Relaxed crystal structures

Sr2Ni2BN3 (P4/mmm), relaxed in r2SCAN:
{"group": "P4/mmm", "cell": {"a": 3.581, "c": 9.856}, "sites": [["Ni", "2f", 0, 0.5, 0], ["Sr", "2h", 0.5, 0.5, 0.2869], ["B", "1b", 0, 0, 0.5], ["N", "2g", 0, 0, 0.3636], ["N", "1c", 0.5, 0.5, 0]]}

NaSr11B4N12 (P4/mmm), relaxed in r2SCAN:
{"group": "P4/mmm", "cell": {"a": 7.572, "c": 8.481}, "sites": [["Na", "1a", 0, 0, 0], ["Sr", "1c", 0.5, 0.5, 0], ["Sr", "2f", 0, 0.5, 0], ["Sr", "8r", 0.2469, 0.2469, 0.2845], ["B", "1b", 0, 0, 0.5], ["B", "1d", 0.5, 0.5, 0.5], ["B", "2e", 0, 0.5, 0.5], ["N", "2g", 0, 0, 0.3413], ["N", "2h", 0.5, 0.5, 0.3408], ["N", "4i", 0, 0.5, 0.3409], ["N", "4j", 0.2575, 0.2575, 0]]}

NaSr14B5N15 (P4/m), relaxed in r2SCAN:
{"group": "P4/m", "cell": {"a": 8.483, "c": 8.463}, "sites": [["Na", "1a", 0, 0, 0], ["Sr", "4j", 0.3962, 0.8011, 0], ["Sr", "8l", 0.296, 0.098, 0.2843], ["Sr", "2h", 0.5, 0.5, 0.2861], ["B", "1b", 0, 0, 0.5], ["B", "4k", 0.4001, 0.8002, 0.5], ["N", "2g", 0, 0, 0.3409], ["N", "8l", 0.4, 0.8001, 0.3405], ["N", "4j", 0.3116, 0.1043, 0], ["N", "1c", 0.5, 0.5, 0]]}

NaCa14B5N15 (P4/m), relaxed in r2SCAN:
{"group": "P4/m", "cell": {"a": 7.897, "c": 8.168}, "sites": [["Na", "1a", 0, 0, 0], ["Ca", "4j", 0.3969, 0.8, 0], ["Ca", "8l", 0.297, 0.0981, 0.276], ["Ca", "2h", 0.5, 0.5, 0.2776], ["B", "1b", 0, 0, 0.5], ["B", "4k", 0.3995, 0.8, 0.5], ["N", "2g", 0, 0, 0.3357], ["N", "8l", 0.3995, 0.7999, 0.3351], ["N", "4j", 0.3121, 0.104, 0], ["N", "1c", 0.5, 0.5, 0]]}

NaSr4Ca10B5N15 (P4/m), relaxed in r2SCAN:
{"group": "P4/m", "cell": {"a": 8.132, "c": 8.215}, "sites": [["Na", "1a", 0, 0, 0], ["Sr", "4j", 0.3957, 0.8017, 0], ["Ca", "8l", 0.2941, 0.0972, 0.2762], ["Ca", "2h", 0.5, 0.5, 0.2785], ["B", "1b", 0, 0, 0.5], ["B", "4k", 0.3994, 0.8002, 0.5], ["N", "2g", 0, 0, 0.3362], ["N", "8l", 0.3991, 0.8, 0.3359], ["N", "4j", 0.3052, 0.1019, 0], ["N", "1c", 0.5, 0.5, 0]]}

Sr2CaBN3 (P4/mmm), relaxed in r2SCAN:
{"group": "P4/mmm", "cell": {"a": 3.716, "c": 8.376}, "sites": [["Ca", "1a", 0, 0, 0], ["Sr", "2h", 0.5, 0.5, 0.285], ["B", "1b", 0, 0, 0.5], ["N", "2g", 0, 0, 0.3391], ["N", "1c", 0.5, 0.5, 0]]}

KCa14B5N15 (P4/m), relaxed in r2SCAN:
{"group": "P4/m", "cell": {"a": 7.967, "c": 8.181}, "sites": [["K", "1a", 0, 0, 0], ["Ca", "4j", 0.3984, 0.7968, 0], ["Ca", "8l", 0.3001, 0.0984, 0.2761], ["Ca", "2h", 0.5, 0.5, 0.2772], ["B", "1b", 0, 0, 0.5], ["B", "4k", 0.3983, 0.7994, 0.5], ["N", "2g", 0, 0, 0.3361], ["N", "8l", 0.3985, 0.7994, 0.3353], ["N", "4j", 0.3206, 0.107, 0], ["N", "1c", 0.5, 0.5, 0]]}

NaSr23B8N24 (P4/mmm), relaxed in r2SCAN:
{"group": "P4/mmm", "cell": {"a": 10.765, "c": 8.436}, "sites": [["Na", "1a", 0, 0, 0], ["Sr", "4j", 0.2481, 0.2481, 0], ["Sr", "2f", 0, 0.5, 0], ["Sr", "1c", 0.5, 0.5, 0], ["Sr", "8s", 0.2457, 0, 0.2841], ["Sr", "8t", 0.2489, 0.5, 0.2861], ["B", "1b", 0, 0, 0.5], ["B", "4k", 0.2497, 0.2497, 0.5], ["B", "2e", 0, 0.5, 0.5], ["B", "1d", 0.5, 0.5, 0.5], ["N", "2g", 0, 0, 0.3404], ["N", "8r", 0.2498, 0.2498, 0.34], ["N", "4i", 0, 0.5, 0.34], ["N", "2h", 0.5, 0.5, 0.34], ["N", "4l", 0.2594, 0, 0], ["N", "4n", 0.2516, 0.5, 0]]}

NaCa14B5N15 (P4), relaxed in r2SCAN:
{"group": "P4", "cell": {"a": 7.88, "c": 8.148}, "sites": [["Na", "1b", 0.5, 0.5, 0.2801], ["Ca", "1b", 0.5, 0.5, 0.707], ["Ca", "1a", 0, 0, 0.0038], ["Ca", "4d", 0.4018, 0.7956, 0.0041], ["Ca", "4d", 0.3018, 0.1053, 0.2818], ["Ca", "4d", 0.3008, 0.1009, 0.7222], ["B", "1a", 0, 0, 0.5007], ["B", "4d", 0.3985, 0.8043, 0.4995], ["N", "1a", 0, 0, 0.3357], ["N", "1a", 0, 0, 0.6661], ["N", "4d", 0.397, 0.8085, 0.3351], ["N", "4d", 0.3992, 0.802, 0.6652], ["N", "4d", 0.2998, 0.1001, 0.0013], ["N", "1b", 0.5, 0.5, 0.982]]}

NaCa14B5N15 (P4/m), relaxed in r2SCAN:
{"group": "P4/m", "cell": {"a": 11.164, "c": 8.128}, "sites": [["Na", "2g", 0, 0, 0.2956], ["Ca", "8l", 0.2945, 0.9019, 0.2803], ["Ca", "8l", 0.4008, 0.1994, 0.2795], ["Ca", "2h", 0.5, 0.5, 0.2789], ["Ca", "4j", 0.1979, 0.0989, 0], ["Ca", "4j", 0.2992, 0.3989, 0], ["Ca", "2e", 0, 0.5, 0], ["B", "4k", 0.2047, 0.1024, 0.5], ["B", "4k", 0.3001, 0.3998, 0.5], ["B", "2f", 0, 0.5, 0.5], ["N", "8l", 0.2064, 0.1033, 0.3345], ["N", "8l", 0.3003, 0.4, 0.3344], ["N", "4i", 0, 0.5, 0.3344], ["N", "1a", 0, 0, 0], ["N", "4j", 0.2977, 0.9007, 0], ["N", "4j", 0.4007, 0.1999, 0], ["N", "1c", 0.5, 0.5, 0]]}
